Relaxed surfaces of K2NdP5O15 (Cc)

Miller indices refer to the conventional cell with roughly a = 8.5 Å, b = 11.8 Å, c = 13.4 Å, beta = 90.7°. A slab's termination, or an adsorbate's site, needn't be the most stable one. Unless it was free, the lattice is the bulk crystal's, which may come from another functional.

A (11-1) slab (8 K, 4 Nd, 60 O and 20 P atoms), relaxed in r2SCAN with the first 37 atoms held:
92
Lattice="7.156 0 0 -2.2908 14.8913 0 0 0 28.2536" pbc="T T F"
O 6.728 2.52 11.853
P 2.436 5.15 11.896
O 4.89 9.336 11.896
O 2.102 6.591 12.008
O 2.039 2.027 12.169
Nd 2.411 8.911 12.227
O 3.017 12.933 12.384
O 1.126 4.382 12.459
O 3.674 4.622 12.51
O 1.243 14.747 12.575
P 0.904 2.828 12.706
K 6.033 6.298 12.739
O -1.369 12.172 12.718
P 2.345 14.038 13.294
O 2.097 10.661 13.867
O 3.402 14.855 13.917
K 4.467 2.404 13.999
O 3.85 7.993 13.953
O 0.502 2.677 14.134
O 0.757 8.012 14.061
O 1.597 13.108 14.386
K -1.183 14.558 14.361
K -1.293 10.189 14.673
P 1.927 11.652 14.962
O 0.516 5.71 15.163
P 0.91 7.146 15.267
P 3.821 7.653 15.408
O 4.583 6.23 15.517
O 3.393 11.85 15.607
O 2.369 7.243 15.881
O 0.894 11.373 15.998
O 2.387 1.577 16.074
O 5.428 3.99 16.121
Nd 0.704 3.566 16.413
O 2.943 4.483 16.391
O 0.083 7.844 16.427
O 4.375 8.635 16.358
O 4.355 8.025 7.515
K 0.97 6.519 7.604
O 6.107 4.963 7.781
O 2.782 4.827 7.931
P 4.338 8.29 8.937
P 3.057 4.039 9.14
O 2.731 2.578 9.176
P 5.996 4.648 9.216
O -0.388 3.221 9.457
O 5.667 8.854 9.506
O 4.538 4.204 9.677
O 3.224 8.181 9.883
O 2.155 13.389 10.042
O 0.499 0.972 10.06
O -0.707 5.668 10.21
O 5.148 1.427 10.33
P 6.552 1.93 10.337
Nd 2.896 0.591 10.377
O 2.286 4.772 10.363
O 4.403 12.346 10.5
O -0.769 10.944 10.578
O -0.534 13.416 10.639
P 2.853 12.391 10.874
P -1.085 9.473 10.999
O 2.377 10.971 10.966
P -1.334 12.333 11.236
O 0.169 8.781 11.381
P 4.352 4.955 16.449
O 4.462 0.548 16.777
O 4.075 13.894 16.805
O 6.757 1.444 16.905
O 0.111 14.033 16.861
P 2.897 0.583 17.058
P 3.759 12.4 17.086
P 5.871 0.423 17.507
O 5.041 11.719 17.491
O 4.59 5.623 17.91
P 0.231 8.252 17.977
Nd 0.197 12.07 17.978
O 2.597 12.152 18.015
O -0.05 5.243 18.088
O -0.123 9.721 18.137
O 2.692 0.841 18.569
O 1.389 3.02 18.599
O -1.029 7.492 18.624
O 1.523 7.843 18.577
K 3.895 9.217 18.716
P 5.942 5.864 18.776
O 5.751 0.207 18.955
P 2.286 2.186 19.534
K 2.435 5.311 19.518
O 3.587 2.89 19.797
O 5.603 5.585 20.179
K 6.157 2.497 20.292
O 1.534 1.595 20.672

A (010) slab (8 K, 4 Nd, 60 O and 20 P atoms), relaxed in r2SCAN with the first 34 atoms held:
92
Lattice="8.426 0 0 -0.1622 13.309 0 0 0 26.7583" pbc="T T F"
O 5.288 5.362 11.562
O 1.423 7.259 11.816
O 4.366 7.64 11.796
P 5.371 3.802 11.911
K 0.027 0.015 12.029
P 3.197 12.947 12.118
P 8.284 3.583 12.157
O 2.369 11.71 12.233
O 0.373 5.083 12.259
Nd 2.605 9.234 12.294
O 2.711 0.954 12.4
P 5.277 6.683 12.495
O 6.772 3.69 12.704
O 6.646 7.134 12.807
O 4.321 3.409 12.885
O 4.534 12.759 12.949
O 0.598 2.807 13.194
O 0.516 9.462 13.564
O 4.615 6.104 13.81
O 4.24 10.063 13.873
O 6.727 0.48 13.952
O 6.691 10.344 14.055
P 5.358 0.029 14.263
O 2.63 7.608 14.358
Nd 2.686 2.58 14.464
O 2.45 5.056 14.525
O 0.292 11.737 14.5
P 3.278 6.293 14.64
P 8.203 10.237 14.601
K -0.054 6.669 14.73
P 5.29 10.457 14.848
O 1.504 0.604 14.943
O 4.447 0.985 14.962
O 5.207 12.017 15.197
O 2.038 0.909 7.45
O 0.743 11.797 7.49
O 0.966 6.227 7.801
P 0.947 0.083 7.956
O 7.985 0.621 8.003
O 6.863 6.747 8.211
O 7.709 4.384 8.328
K 3.553 6.811 8.339
O 4.766 9.403 8.271
P 8.076 5.898 8.414
O 2.883 11.108 8.436
O 4.926 0.95 8.658
P 1.393 11.291 8.867
Nd 6.89 2.428 8.973
P 4.222 10.468 9.119
O 5.186 11.757 9.071
O 1.191 12.765 9.477
O 0.828 10.191 9.653
P 5.062 13.225 9.705
K 2.709 2.585 9.843
O 8.328 6.167 10.105
K 6.924 8.543 10.109
O 6.458 0.241 10.475
O 2.238 5.194 10.501
O 3.891 10.149 10.539
O 5.37 3.113 10.585
O 3.767 13.058 10.617
O 8.304 2.972 10.781
P 1.114 5.975 11.081
P 1.033 12.629 15.678
O 8.223 9.626 15.977
O 3.848 6.404 16.141
O 3.972 3.494 16.22
O 5.289 9.768 16.173
O 6.377 6.896 16.283
O 2.156 11.848 16.257
K 7.005 1.888 16.649
O 8.247 12.822 16.653
K 2.628 9.24 16.915
O 0.909 3.537 17.105
P 5.143 6.571 17.054
O 1.272 6.111 17.281
P 4.303 3.813 17.64
O 5.267 5.102 17.688
Nd 6.809 9.082 17.785
P 1.474 4.636 17.892
O 4.844 7.604 18.1
O 2.964 4.453 18.322
P 7.995 12.553 18.345
K 3.634 0.157 18.419
O 7.628 11.039 18.431
O 6.944 0.092 18.547
O 4.847 2.749 18.488
P 0.866 6.737 18.803
O 7.904 7.275 18.755
O 0.885 12.881 18.957
O 0.825 5.143 19.268
O 1.957 7.563 19.308

A (110) slab (8 K, 4 Nd, 60 O and 20 P atoms), relaxed in r2SCAN with the first 34 atoms held:
92
Lattice="7.156 0 0 -0.0955 13.3096 0 0 0 28.8373" pbc="T T F"
O 5.693 0.49 12.203
O 5.588 10.354 12.332
P 0.904 3.591 12.437
K 1.108 0.022 12.462
O 3.09 9.751 12.461
P 2.436 6.026 12.778
O 1.126 5.086 12.927
O 3.674 5.276 13.083
K 4.467 2.623 13.392
O 2.102 7.256 13.536
O 0.502 2.803 13.637
O 0.154 9.456 13.855
P 6.037 10.232 13.875
K 6.033 6.661 14.052
O 6.422 11.728 14.247
O 2.321 11.698 14.591
O 4.89 9.748 14.693
Nd 2.411 9.219 14.793
O 4.44 13.036 14.832
O 2.387 0.938 14.86
P 2.902 12.929 15.204
O 6.778 0.583 15.377
P 5.869 12.654 15.455
O 0.516 5.03 15.94
O 3.85 7.614 15.908
O 5.428 3.062 16.005
O 0.757 7.581 16.012
Nd 0.704 2.552 16.07
O 2.943 3.377 16.471
O 4.583 5.33 16.493
P 4.349 3.768 16.749
P 0.91 6.259 16.689
O 5.787 11.895 16.721
O 3.017 12.725 16.772
O 1.402 11.748 7.393
O 4.278 11.717 7.814
O 6.426 12.99 7.995
O 4.273 0.951 8.176
Nd 4.725 9.495 8.247
P 4.912 12.963 8.364
O 6.684 10.456 8.491
P 0.402 11.772 8.472
O 6.04 7.608 8.958
O 3.105 7.563 9.094
O 2.833 4.993 9.188
O 0.589 3.013 9.253
Nd 2.988 2.614 9.422
O 5.221 3.338 9.649
O 6.819 5.31 9.568
P 6.627 3.76 9.892
P 3.197 6.28 9.859
O 0.801 12.095 9.89
O 5.061 12.747 9.971
P 6.104 6.657 10.117
O 4.212 10.143 10.298
O 4.656 6.104 10.472
K 0.981 9.326 10.636
O 3.495 1.018 11.054
O 2.354 6.433 11.21
P 4.621 0.046 11.293
O 6.716 7.126 11.376
O 6.767 3.708 11.512
O 2.08 3.132 11.639
P 4.11 10.523 11.729
O 3.78 12.056 11.929
P 3.818 6.648 17.042
O 2.245 10.017 17.034
O 2.368 6.062 17.287
K 6.047 9.121 17.497
O 1.339 0.921 17.799
O 0.057 6.353 18.041
P 2.323 13.238 18.1
O 7.111 3.19 18.278
O 4.576 3.609 18.327
O 4.372 7.103 18.331
P 1.951 10.349 18.45
O 1.56 11.901 18.593
O 3.437 0.319 19.096
O 3.495 10.421 19.131
K 5.966 13.264 19.118
P 5.958 3.452 19.201
O 1.025 9.565 19.261
K 2.331 2.877 19.7
P 0.099 6.074 19.652
O 6.082 4.913 19.792
O 1.408 5.463 20.019
O 5.649 2.47 20.257
O 6.654 7.219 20.352
P 4.104 10.282 20.551
K 3.902 6.63 20.792
O 5.213 11.2 20.768
O 3.553 9.248 21.414

A (111) slab (8 K, 4 Nd, 60 O and 20 P atoms), relaxed in r2SCAN with the first 38 atoms held:
92
Lattice="7.156 0 0 2.0999 15.0107 0 0 0 29.287" pbc="T T F"
O 1.557 1.281 12.091
O 1.767 7.224 12.076
O 6.76 9.87 12.224
P 8.212 10.493 12.28
O 4.612 1.098 12.384
P 3.1 6.712 12.825
O 4.474 9.778 13.031
O 6.731 2.181 13.206
K 6.662 5.416 13.238
P 5.192 1.917 13.489
O 2.697 5.466 13.537
P 1.004 1.559 13.588
O 1.61 10.297 13.632
O 4.583 3.248 13.781
O 6.488 13.503 13.819
O 3.321 7.822 13.941
K 3.098 12.572 13.907
O 1.817 2.698 14.081
O 5.869 7.921 14.165
P 4.632 8.727 14.234
O 0.922 0.308 14.372
O 5.308 1.024 14.794
P 6.318 13.194 15.262
O 4.297 9.48 15.468
Nd 2.9 4.138 15.592
O 5.285 12.191 15.642
K 8.228 8.715 15.658
O 7.623 4.622 15.765
O 7.784 12.786 15.8
O 5.987 14.513 16.107
P 4.636 0.932 16.222
O 5.138 4.691 16.323
O 3.534 1.93 16.377
O 2.712 6.405 16.6
P 6.544 4.913 16.749
O 2.35 11.295 16.75
P 8.232 11.977 17.12
O 6.778 6.422 17.229
O 6.583 1.221 7.624
O 6.187 5.139 8.593
P 6.341 1.262 9.058
O 5.919 2.717 9.604
O 5.374 0.276 9.695
O 0.644 0.983 9.816
P 6.565 4.224 9.773
O 2.782 7.675 9.77
Nd 5.22 6.914 9.856
K 3.143 12.08 9.86
O 0.845 4.091 10.135
O 7.404 7.776 10.211
O 4.961 9.356 10.563
P 1.648 8.019 10.672
O 4.484 14.407 10.717
O 5.669 4.824 10.899
P 1.121 0.154 11.055
O 1.814 9.556 11.156
K 3.153 3.416 11.267
Nd 6.798 13.967 11.496
O 5.146 11.7 11.559
O 8.203 11.857 11.646
O 2.113 14.31 11.609
P 5.301 10.217 11.733
O 4.276 6.707 11.924
O 5.7 0.861 17.236
Nd 4.589 10.513 17.444
O 7.056 11.177 17.564
K 1.137 0.434 17.677
O 5.961 8.694 17.678
O 2.078 3.664 17.834
P 3.126 7.095 17.871
O 3.062 8.612 17.876
O 6.747 4.091 18.089
O 8.532 13.136 18.174
O 4.591 6.651 18.292
P 6.023 7.33 18.329
P 0.962 3.569 18.833
O 4.832 12.482 18.984
O 2.282 6.6 19.08
O 0.59 2.255 19.393
K 4.853 2.537 19.442
O 5.743 14.873 19.397
P 5.846 13.426 19.489
O 6.616 7.26 19.663
P 8.747 12.795 19.779
O 1.991 11.384 19.931
O 1.108 4.634 19.99
O 3.626 4.696 20.21
O 7.041 12.771 20.177
P 2.419 5.526 20.364
O 2.194 13.975 20.382
K 1.353 8.7 20.705
O 2.109 6.353 21.54

A (10-1) slab (12 K, 6 Nd, 90 O and 30 P atoms), relaxed in r2SCAN with the first 54 atoms held:
138
Lattice="11.5688 0 0 0 15.6659 0 0 0 27.4637" pbc="T T F"
O 6.278 7.397 11.432
O 11.075 15.23 11.432
P 10.1 0.453 12.116
O 2.695 2.146 12.053
P 7.253 8.286 12.116
O 3.09 9.979 12.053
O 0.185 7.145 12.165
O 5.599 14.978 12.165
O 8.559 7.7 12.525
O 8.794 15.533 12.525
O 6.93 2.199 12.552
P 7.046 3.687 12.603
O 10.423 10.032 12.552
P 10.308 11.52 12.603
O 4.201 5.405 12.817
O 1.583 13.238 12.817
O 8.509 4.093 13.062
O 8.844 11.926 13.062
K 1.351 4.472 13.153
K 4.434 12.305 13.153
O 10.893 1.096 13.365
O 6.46 8.929 13.365
O 6.215 4.232 13.839
O 11.138 12.065 13.839
Nd 6.869 0.22 14.059
K 2.251 0.285 14.078
P 4.901 5.074 14.096
O 10.005 5.752 14.097
K 3.533 8.117 14.078
Nd 10.484 8.053 14.059
P 0.884 12.906 14.096
O 7.348 13.585 14.097
O 10.448 3.349 14.353
P 9.295 4.486 14.405
O 6.905 11.182 14.353
P 8.058 12.319 14.405
P 10.347 1.803 14.707
P 7.006 9.636 14.707
O 3.967 3.957 14.802
O 1.817 11.79 14.802
O 8.935 1.394 14.948
O 0.979 6.685 14.938
O 8.418 9.227 14.948
O 4.806 14.518 14.938
O 5.291 1.787 15.011
O 5.212 6.178 15.02
O 0.494 9.62 15.011
O 0.572 14.011 15.02
O 8.479 4.369 15.632
O 8.874 12.202 15.632
O 11.384 1.534 15.744
P 4.316 2.675 15.695
O 5.97 9.367 15.744
P 1.469 10.508 15.695
O 1.176 1.733 7.409
O 4.609 9.566 7.409
P 1.234 1.206 8.759
P 4.55 9.039 8.759
O 4.596 7.539 9.008
O 1.188 15.372 9.008
O 9.577 3.301 9.403
O 7.776 11.134 9.403
O 2.551 1.743 9.521
O 3.234 9.575 9.521
K 7.096 1.974 9.647
K 10.258 9.807 9.647
O 0.058 1.771 9.702
O 0.136 7.09 9.662
O 5.727 9.604 9.702
O 5.648 14.923 9.662
P 10.605 2.777 10.335
P 6.748 10.61 10.335
O 3.978 3.586 10.356
O 1.806 11.419 10.356
K 9.639 5.766 10.631
Nd 4.505 5.893 10.559
K 7.715 13.599 10.631
Nd 1.279 13.726 10.559
O 4.637 1.22 10.76
P 3.406 2.234 10.75
O 1.148 9.053 10.76
P 2.378 10.067 10.75
P 0.962 7.403 10.86
P 4.822 15.236 10.86
O 2.375 6.8 10.971
O 3.409 14.633 10.971
O 9.724 1.697 11.238
O 7.63 9.53 11.238
O 11.275 3.708 11.281
O 6.078 11.541 11.281
O 6.707 4.446 11.367
O 10.646 12.278 11.367
O 2.997 2.03 16.008
O 2.787 9.863 16.008
O 1.379 4.495 16.182
P 1.361 5.994 16.199
O 4.405 12.328 16.182
P 4.423 13.827 16.199
O 9.974 7.558 16.457
O 7.379 15.391 16.457
O 2.748 6.605 16.66
K 7.062 6.67 16.676
O 3.037 14.438 16.66
K 10.291 14.503 16.676
O 4.996 3.286 16.976
O 0.788 11.119 16.976
K 7.438 2.447 17.36
O 0.418 6.385 17.441
K 9.915 10.28 17.36
O 5.367 14.218 17.441
Nd 1.3 2.46 17.451
Nd 4.485 10.293 17.451
P 10.703 7.235 17.719
P 6.65 15.068 17.719
O 1.362 0.136 17.88
O 4.423 7.969 17.88
O 4.565 5.505 17.967
O 1.219 13.338 17.967
P 3.54 6.751 18.091
P 2.245 14.584 18.091
O 11.039 3.792 18.408
P 4.475 3.955 18.405
O 9.722 6.005 18.401
O 6.315 11.625 18.408
P 1.309 11.787 18.405
O 7.631 13.838 18.401
O 3.038 3.523 18.54
O 2.746 11.356 18.54
P 9.788 4.51 18.681
P 7.565 12.343 18.681
O 6.504 0.403 18.767
O 10.849 8.236 18.767
O 8.572 3.929 19.214
O 2.645 6.648 19.232
O 8.782 11.762 19.214
O 3.14 14.481 19.232
O 5.519 3.644 19.369
O 0.265 11.477 19.369
